Relaxed structures: Hg0.6875Zn0.3125S0.0625Te0.9375/Zn0.125Cd0.875Se0.375Te0.625 on CdTe(001)

Each layer is strained to the substrate's lattice, and an alloy is one quasirandom cell.

Bulk Hg0.6875Zn0.3125S0.0625Te0.9375, strained in its (001) plane (11 Hg, 1 S, 15 Te and 5 Zn atoms), relaxed in r2SCAN+rVV10:
32
Lattice="9.232 0 0 0 9.232 0 0 0 12.2053" pbc="T T T"
Hg 0.011 0.042 0.629
Hg 4.596 0.053 0.731
Zn 0.023 4.591 0.681
Hg 4.607 4.575 0.728
Te 2.168 4.562 2.24
Te 7.073 4.574 2.207
Te 2.267 0.005 2.304
Te 6.958 9.231 2.27
Hg 7.039 6.882 3.843
Hg 2.086 2.288 3.935
Hg 7.148 2.287 3.919
Hg 2.205 6.88 3.856
Te 4.613 2.31 5.269
Te 4.623 6.942 5.337
S 0.012 2.189 5.508
Te 0.001 7.038 5.584
Zn 0.025 0.228 6.829
Hg 4.566 0.047 6.944
Hg 0.026 4.453 6.941
Hg 4.567 4.599 6.859
Te 7.054 0.145 8.361
Te 6.9 4.492 8.445
Te 2.162 0.029 8.47
Te 2.32 4.602 8.549
Zn 2.284 2.291 9.903
Zn 6.954 2.293 9.899
Zn 2.269 6.947 9.892
Hg 6.978 6.964 9.854
Te 4.62 2.295 11.233
Te 0.001 2.427 11.322
Te 4.519 6.941 11.324
Te 0.11 6.814 11.42

A superlattice of the two layers (20 Cd, 18 Hg, 2 S, 7 Se, 39 Te and 10 Zn atoms), relaxed in r2SCAN:
96
Lattice="9.232 0 0 0 9.232 0 0 0 36.3615" pbc="T T T"
Hg 9.218 0.031 0.612
Zn 0.026 4.591 0.703
Hg 4.635 0.085 0.899
Hg 4.602 4.548 0.911
Te 2.23 0.001 2.332
Te 7.109 4.546 2.288
Te 2.132 4.562 2.317
Te 7.013 0.014 2.368
Hg 2.201 6.896 3.91
Hg 7.055 6.868 3.893
Hg 2.075 2.266 3.98
Hg 7.174 2.291 4.029
Te 4.606 2.302 5.313
Te 4.627 6.942 5.373
S 0.032 2.185 5.59
Te 0.006 7.032 5.645
Zn 0.027 0.211 6.879
Hg 4.559 4.599 6.893
Hg 4.563 0.041 6.995
Hg 0.03 4.45 7.012
Te 7.056 0.14 8.394
Te 2.158 0.028 8.513
Te 6.895 4.495 8.486
Te 2.322 4.602 8.603
Zn 6.968 2.288 9.923
Zn 2.251 6.95 9.927
Hg 6.996 6.967 9.896
Zn 2.273 2.288 9.954
Te 4.626 2.278 11.229
Te 4.517 6.964 11.319
Te 9.227 2.412 11.379
Te 0.109 6.827 11.479
Hg 0.018 0.038 12.938
Hg 4.582 0.057 12.949
Zn 0.012 4.59 12.924
Hg 4.628 4.582 12.86
Te 2.218 4.562 14.4
Te 7.028 4.596 14.409
Te 6.918 0.006 14.516
Te 2.3 0.025 14.573
Hg 2.34 6.843 16.033
Hg 6.993 2.323 16.125
Hg 6.876 6.883 16.075
Hg 2.225 2.359 16.163
S 9.226 2.308 17.536
Te 0.008 6.927 17.611
Te 4.608 2.324 17.696
Te 4.592 6.911 17.732
Cd 0.07 0.184 18.965
Cd 9.221 4.434 18.953
Zn 4.528 0.029 19.094
Zn 4.598 4.595 19.101
Te 6.842 0.047 20.44
Se 2.39 0.051 20.384
Te 2.364 4.573 20.499
Te 6.844 4.571 20.5
Cd 2.301 7.063 21.88
Cd 2.351 2.172 22.017
Cd 6.94 6.944 22.021
Cd 6.889 2.285 22.157
Te 0.048 6.967 23.583
Te 4.575 6.967 23.557
Te 0.044 2.267 23.666
Te 4.571 2.273 23.734
Cd 0.108 4.648 25.198
Cd 4.504 4.685 25.185
Cd 0.004 9.199 25.314
Cd 4.61 9.165 25.297
Se 2.319 4.667 26.706
Te 6.909 4.662 26.686
Se 2.321 9.181 26.684
Se 6.908 9.174 26.676
Cd 2.376 2.297 27.982
Cd 6.85 2.197 28.089
Cd 2.357 6.94 28.15
Cd 6.866 7.025 28.258
Te 0.032 2.261 29.527
Se 0.031 6.976 29.491
Te 4.574 2.265 29.729
Se 4.573 6.973 29.691
Cd 0.005 4.727 30.893
Zn 4.591 4.754 30.909
Cd 0.138 9.122 31.05
Zn 4.516 9.101 31.066
Te 6.807 4.672 32.345
Te 2.411 4.667 32.382
Te 6.839 9.168 32.409
Se 2.44 9.167 32.454
Cd 2.36 2.235 33.852
Cd 6.903 2.324 33.907
Cd 2.386 6.978 34.009
Cd 6.872 6.895 34.07
Te 4.614 2.308 35.543
Te 0.028 2.428 35.475
Te 0.025 6.799 35.569
Te 4.612 6.929 35.72
